Relaxed crystal structures

K2O (Pnma), relaxed in r2SCAN:
{"group": "Pnma", "cell": {"a": 6.817, "b": 4.294, "c": 8.101}, "sites": [["K", "4c", 0.1418, 0.25, 0.4161], ["K", "4c", 0.0094, 0.25, 0.8378], ["O", "4c", 0.2463, 0.25, 0.0972]]}

K2O (P42/mnm), relaxed in r2SCAN:
{"group": "P4_2/mnm", "cell": {"a": 6.046, "c": 4.207}, "sites": [["K", "4f", 0.3115, 0.3115, 0], ["O", "2a", 0, 0, 0]]}

K6SrO4 (P-43m), relaxed in r2SCAN:
{"group": "P-43m", "cell": {"a": 6.396}, "sites": [["Sr", "1a", 0, 0, 0], ["K", "3d", 0.5, 0, 0], ["K", "3c", 0, 0.5, 0.5], ["O", "4e", 0.2174, 0.2174, 0.2174]]}

K16O7(O2) (Immm), relaxed in r2SCAN:
{"group": "Immm", "cell": {"a": 9.386, "b": 8.802, "c": 12.879}, "sites": [["K", "8m", 0.2791, 0, 0.1326], ["K", "8l", 0, 0.2344, 0.1238], ["K", "8m", 0.2586, 0, 0.3772], ["K", "8l", 0, 0.2386, 0.3745], ["O", "4e", 0.079, 0, 0], ["O", "2b", 0, 0.5, 0.5], ["O", "2c", 0.5, 0.5, 0], ["O", "2d", 0.5, 0, 0.5], ["O", "8k", 0.25, 0.25, 0.25]]}
